Relaxed structures: Cmce BaB2Se6(001) on R-3m Ca2PI(0001)

4 cells of BaB2Se6(001) on 10 of Ca2PI(0001), with [010] along [1-100]; the film is strained by −3.5% and −5.0% in the plane and +1.9% along its normal. The learned potential PET-MAD placed the film on the substrate, for up to three pairs of terminations. DFT then relaxed up to 6 Å on each side of the interface, with the rest of the substrate held and the rest of the film rigid, and the same atoms of each slab alone.

The interface (32 B, 16 Ba, 60 Ca, 30 I, 30 P and 96 Se atoms), relaxed in r2SCAN+rVV10:
264
Lattice="-6.4335 -3.7144 0 10.7225 -18.572 0 0 0 57.6" pbc="T T F"
I 8.452 -17.408 7.045
I 6.308 -13.694 7.045
I 4.163 -9.979 7.045
I 2.019 -6.265 7.045
I -0.126 -2.55 7.045
Ca 8.439 -14.941 9.091
Ca 6.295 -11.226 9.091
Ca 4.15 -7.512 9.091
Ca 2.006 -3.798 9.091
Ca -0.139 -0.083 9.091
Ca 6.538 -18.517 9.27
Ca 4.394 -14.802 9.27
Ca 2.249 -11.088 9.27
Ca 0.105 -7.373 9.27
Ca -2.04 -3.659 9.27
P 4.29 -19.811 10.477
P 2.145 -16.097 10.477
P 0.001 -12.382 10.477
P -2.144 -8.668 10.477
P -4.289 -4.954 10.477
P 6.428 -16.102 10.713
P 4.283 -12.388 10.713
P 2.139 -8.674 10.713
P -0.006 -4.959 10.713
P -2.151 -1.245 10.713
Ca 4.234 -17.368 11.953
Ca 8.627 -17.309 12.033
Ca 2.089 -13.654 11.953
Ca 6.482 -13.595 12.033
Ca -0.055 -9.94 11.953
Ca 4.337 -9.881 12.033
Ca -2.2 -6.225 11.953
Ca 2.193 -6.166 12.033
Ca -4.344 -2.511 11.953
Ca 0.048 -2.452 12.033
I 6.434 -18.572 14.266
I 4.289 -14.858 14.266
I 8.578 -14.858 14.266
I 2.145 -11.143 14.266
I 6.434 -11.143 14.266
I 0 -7.429 14.266
I 4.289 -7.429 14.266
I -2.145 -3.714 14.266
I 2.145 -3.714 14.266
I 0 0 14.266
Ca 4.289 -19.81 16.549
Ca 2.145 -16.096 16.549
Ca 6.434 -16.096 16.549
Ca 0 -12.381 16.549
Ca 4.289 -12.381 16.549
Ca -2.145 -8.667 16.549
Ca 2.145 -8.667 16.549
Ca -4.289 -4.952 16.549
Ca 0 -4.952 16.549
Ca -2.145 -1.238 16.549
P 4.289 -17.334 17.956
P 8.578 -17.334 17.956
P 2.144 -13.619 17.956
P 6.434 -13.619 17.956
P 0 -9.905 17.956
P 4.289 -9.905 17.956
P -2.145 -6.191 17.956
P 2.144 -6.191 17.956
P -4.289 -2.476 17.956
P 0 -2.476 17.956
Ca 6.434 -18.572 19.363
Ca 4.289 -14.858 19.363
Ca 8.578 -14.858 19.363
Ca 2.145 -11.143 19.363
Ca 6.434 -11.143 19.363
Ca 0 -7.429 19.363
Ca 4.289 -7.429 19.363
Ca -2.145 -3.714 19.363
Ca 2.145 -3.714 19.363
Ca 0 0 19.363
I 4.289 -19.81 21.646
I 2.145 -16.096 21.646
I 6.434 -16.096 21.646
I 0 -12.381 21.646
I 4.289 -12.381 21.646
I -2.145 -8.667 21.646
I 2.145 -8.667 21.646
I -4.289 -4.952 21.646
I 0 -4.952 21.646
I -2.145 -1.238 21.646
Ca 8.531 -17.351 23.89
Ca 6.395 -13.645 23.892
Ca 0.05 -9.857 23.947
Ca 4.268 -9.915 23.872
Ca 2.1 -6.209 23.886
Ca -0.039 -2.503 23.887
Ca 6.477 -21.018 23.953
Ca 4.326 -17.3 23.968
Ca 2.211 -13.595 23.951
Ca -2.099 -6.173 23.961
P 4.293 -22.28 25.203
P 2.146 -18.562 25.225
P 0.026 -14.855 25.196
P -2.134 -11.117 25.191
P -4.281 -7.431 25.218
P 6.423 -18.572 25.433
P 4.282 -14.854 25.448
P 2.17 -11.125 25.407
P -0.007 -7.433 25.441
P -2.15 -3.718 25.426
Ca 4.184 -19.87 26.635
Ca -0.062 -12.41 26.567
Ca -4.389 -5.009 26.621
Ca 2.036 -16.153 26.664
Ca -2.255 -8.731 26.663
Ca 6.548 -16.019 26.816
Ca 4.433 -12.285 26.8
Ca 2.29 -8.583 26.795
Ca 0.121 -4.888 26.807
Ca -2.02 -1.165 26.796
I 8.681 -17.267 28.838
I 4.542 -9.731 28.766
I 0.137 -2.416 28.817
I 6.514 -13.563 28.902
I 2.207 -6.154 28.906
Se 2.888 -17.192 31.847
Se -2.472 -7.894 31.835
Se -1.969 -1.401 31.934
Se 3.344 -10.751 32.029
Se 5.942 -17.853 32.315
Se 3.84 -14.206 32.326
Se 0.589 -8.569 32.306
Se 4.368 -7.749 32.335
Se -1.522 -4.919 32.294
Se 1.129 -2.059 32.327
Se 9.735 -16.989 32.35
Se 6.434 -11.351 32.362
B 4.211 -17.77 33.325
B 3.04 -15.752 33.318
B -1.149 -8.487 33.301
B -2.313 -6.459 33.309
B -0.607 -1.998 33.345
B 8.922 -18.52 33.369
B 4.726 -11.315 33.428
B 3.543 -9.248 33.402
Ba 1.53 -5.582 33.539
Ba 6.898 -14.879 33.567
Ba 0.953 -12.117 33.739
Ba -4.375 -2.804 33.684
Se 3.654 -19.424 34.315
Se 7.195 -18.148 34.316
Se 1.324 -15.423 34.302
Se -1.729 -10.141 34.28
Se 1.813 -8.847 34.326
Se -4.027 -6.117 34.296
Se -1.149 -3.68 34.291
Se 4.209 -13.015 34.351
Se 4.258 -16.394 34.894
Se -1.097 -7.111 34.876
Se -0.589 -0.628 34.93
Se 4.739 -9.919 34.98
Se 7.565 -14.494 37.103
Se 1.667 -11.708 37.103
Se 2.203 -5.208 37.103
Se -3.694 -2.422 37.103
Se 4.027 -20.108 37.616
Se 6.817 -17.5 37.627
Se 0.919 -14.715 37.627
Se 4.563 -13.608 37.616
Se -1.334 -10.822 37.616
Se 1.456 -8.214 37.627
Se -4.442 -5.429 37.627
Se -0.798 -4.322 37.616
B 5.758 -20.337 38.603
Ba 3.666 -16.721 38.612
B 7.478 -15.895 38.626
B 6.295 -13.837 38.603
B 1.581 -13.109 38.626
B 0.397 -11.051 38.603
Ba 4.202 -10.221 38.612
Ba -1.695 -7.435 38.612
B 2.117 -6.609 38.626
B 0.933 -4.551 38.603
B -3.78 -3.823 38.626
Ba -1.159 -0.935 38.612
Se 6.423 -18.737 39.609
Se 9.211 -16.111 39.612
Se 3.314 -13.325 39.612
Se 6.959 -12.237 39.609
Se 1.062 -9.451 39.609
Se 3.85 -6.825 39.612
Se -2.048 -4.039 39.612
Se 1.598 -2.951 39.609
Se 6.204 -15.24 40.123
Se 0.306 -12.454 40.123
Se 0.842 -5.954 40.123
Se -5.055 -3.168 40.123
Se 2.985 -17.1 42.358
Se 3.521 -10.6 42.358
Se -2.376 -7.814 42.358
Se -1.84 -1.314 42.358
Se 5.995 -17.962 42.867
Se 9.642 -16.881 42.871
Se 3.745 -14.095 42.871
Se 6.531 -11.462 42.867
Se 0.634 -8.676 42.867
Se 4.281 -7.595 42.871
Se -1.616 -4.809 42.871
Se 1.17 -2.175 42.867
B 8.977 -18.48 43.876
B 4.263 -17.751 43.857
B 3.08 -15.694 43.876
Ba 6.884 -14.859 43.876
Ba 0.987 -12.073 43.876
B 4.799 -11.251 43.857
B 3.616 -9.194 43.876
B -1.098 -8.465 43.857
B -2.282 -6.408 43.876
Ba 1.523 -5.573 43.876
Ba -4.375 -2.787 43.876
B -0.562 -1.965 43.857
Se 3.603 -19.36 44.85
Se 7.247 -18.25 44.864
Se 1.349 -15.464 44.864
Se 4.139 -12.86 44.85
Se -1.758 -10.074 44.85
Se 1.886 -8.963 44.864
Se -4.012 -6.178 44.864
Se -1.222 -3.574 44.85
Se 4.347 -16.351 45.38
Se 4.883 -9.851 45.38
Se -1.015 -7.065 45.38
Se -0.479 -0.565 45.38
Se 7.409 -14.573 47.554
Se 1.512 -11.787 47.554
Se 2.048 -5.287 47.554
Se -3.85 -2.501 47.554
Se 3.977 -20.017 48.17
Se 6.868 -17.61 48.167
Se 0.97 -14.824 48.167
Se 4.513 -13.517 48.17
Se -1.384 -10.731 48.17
Se 1.506 -8.324 48.167
Se -4.391 -5.538 48.167
Se -0.848 -4.231 48.17
Ba 3.655 -16.736 48.791
Ba 4.191 -10.235 48.791
Ba -1.707 -7.45 48.791
Ba -1.17 -0.949 48.791
B 5.694 -20.394 49.135
B 7.406 -15.935 49.133
B 6.23 -13.894 49.135
B 1.508 -13.149 49.133
B 0.333 -11.108 49.135
B 2.044 -6.649 49.133
B 0.869 -4.608 49.135
B -3.853 -3.863 49.133
Se 6.523 -18.876 50.144
Se 9.136 -15.969 50.142
Se 3.239 -13.183 50.142
Se 7.059 -12.376 50.144
Se 1.162 -9.59 50.144
Se 3.775 -6.683 50.142
Se -2.122 -3.897 50.142
Se 1.698 -3.09 50.144
Se 6.073 -15.345 50.582
Se 0.175 -12.56 50.582
Se 0.711 -6.059 50.582
Se -5.186 -3.274 50.582

The strained slab of Cmce BaB2Se6(001) alone (32 B, 16 Ba and 96 Se atoms), relaxed in r2SCAN+rVV10:
144
Lattice="-6.4335 -3.7144 0 10.7225 -18.572 0 0 0 32" pbc="T T F"
Se 2.875 -17.191 6.657
Se 3.411 -10.691 6.657
Se -2.486 -7.904 6.658
Se -1.95 -1.404 6.658
Se 5.94 -17.833 7.09
Se 9.749 -17.001 7.089
Se 3.851 -14.216 7.088
Se 6.476 -11.332 7.09
Se 0.578 -8.547 7.09
Se 4.387 -7.716 7.089
Se -1.51 -4.929 7.088
Se 1.115 -2.046 7.09
B 8.936 -18.526 8.108
B 4.212 -17.774 8.108
B 3.038 -15.741 8.107
B 4.748 -11.274 8.107
B 3.574 -9.241 8.108
B -1.149 -8.488 8.108
B -2.322 -6.454 8.108
B -0.612 -1.988 8.108
Ba 6.891 -14.871 8.418
Ba 0.994 -12.086 8.418
Ba 1.531 -5.585 8.418
Ba -4.367 -2.799 8.418
Se 3.664 -19.448 9.067
Se 7.213 -18.163 9.068
Se 1.315 -15.378 9.067
Se 4.2 -12.948 9.066
Se -1.697 -10.162 9.067
Se 1.851 -8.878 9.068
Se -4.046 -6.092 9.068
Se -1.161 -3.662 9.067
Se 4.243 -16.401 9.686
Se 4.779 -9.901 9.686
Se -1.118 -7.114 9.687
Se -0.582 -0.615 9.687
Se 7.578 -14.486 11.863
Se 1.681 -11.7 11.863
Se 2.217 -5.2 11.863
Se -3.68 -2.414 11.863
Se 4.041 -20.101 12.377
Se 6.831 -17.493 12.388
Se 0.933 -14.707 12.388
Se 4.577 -13.6 12.377
Se -1.321 -10.815 12.377
Se 1.469 -8.207 12.388
Se -4.428 -5.421 12.388
Se -0.784 -4.314 12.377
B 5.772 -20.329 13.364
Ba 3.68 -16.713 13.372
B 7.492 -15.887 13.386
B 6.308 -13.829 13.364
B 1.595 -13.102 13.386
B 0.411 -11.043 13.364
Ba 4.216 -10.213 13.372
Ba -1.682 -7.427 13.372
B 2.131 -6.601 13.386
B 0.947 -4.543 13.364
B -3.767 -3.816 13.386
Ba -1.145 -0.927 13.372
Se 6.437 -18.73 14.369
Se 9.225 -16.103 14.373
Se 3.327 -13.317 14.373
Se 6.973 -12.229 14.369
Se 1.076 -9.444 14.369
Se 3.864 -6.817 14.373
Se -2.034 -4.031 14.373
Se 1.612 -2.944 14.369
Se 6.217 -15.232 14.884
Se 0.32 -12.447 14.884
Se 0.856 -5.946 14.884
Se -5.041 -3.161 14.884
Se 2.999 -17.092 17.118
Se 3.535 -10.592 17.118
Se -2.363 -7.806 17.118
Se -1.827 -1.306 17.118
Se 6.009 -17.954 17.627
Se 9.656 -16.873 17.631
Se 3.759 -14.087 17.631
Se 6.545 -11.454 17.627
Se 0.648 -8.668 17.627
Se 4.295 -7.587 17.631
Se -1.603 -4.801 17.631
Se 1.184 -2.168 17.627
B 8.991 -18.473 18.637
B 4.277 -17.743 18.617
B 3.093 -15.687 18.637
Ba 6.898 -14.851 18.636
Ba 1 -12.066 18.636
B 4.813 -11.243 18.617
B 3.63 -9.187 18.637
B -1.084 -8.457 18.617
B -2.268 -6.401 18.637
Ba 1.536 -5.565 18.636
Ba -4.361 -2.779 18.636
B -0.548 -1.957 18.617
Se 3.617 -19.352 19.611
Se 7.261 -18.242 19.624
Se 1.363 -15.456 19.624
Se 4.153 -12.852 19.611
Se -1.744 -10.066 19.611
Se 1.899 -8.956 19.624
Se -3.998 -6.17 19.624
Se -1.208 -3.566 19.611
Se 4.36 -16.344 20.14
Se 4.897 -9.844 20.14
Se -1.001 -7.058 20.14
Se -0.465 -0.558 20.14
Se 7.423 -14.565 22.315
Se 1.525 -11.779 22.315
Se 2.062 -5.279 22.315
Se -3.836 -2.493 22.315
Se 3.991 -20.009 22.93
Se 6.881 -17.602 22.927
Se 0.984 -14.816 22.927
Se 4.527 -13.509 22.93
Se -1.371 -10.723 22.93
Se 1.52 -8.316 22.927
Se -4.377 -5.53 22.927
Se -0.834 -4.223 22.93
Ba 3.668 -16.728 23.552
Ba 4.205 -10.228 23.552
Ba -1.693 -7.442 23.552
Ba -1.157 -0.942 23.552
B 5.708 -20.386 23.896
B 7.419 -15.928 23.893
B 6.244 -13.886 23.896
B 1.522 -13.142 23.893
B 0.347 -11.1 23.896
B 2.058 -6.641 23.893
B 0.883 -4.6 23.896
B -3.839 -3.856 23.893
Se 6.537 -18.868 24.904
Se 9.15 -15.961 24.903
Se 3.252 -13.175 24.903
Se 7.073 -12.368 24.904
Se 1.175 -9.582 24.904
Se 3.789 -6.675 24.903
Se -2.109 -3.889 24.903
Se 1.712 -3.082 24.904
Se 6.086 -15.338 25.342
Se 0.189 -12.552 25.342
Se 0.725 -6.052 25.342
Se -5.172 -3.266 25.342
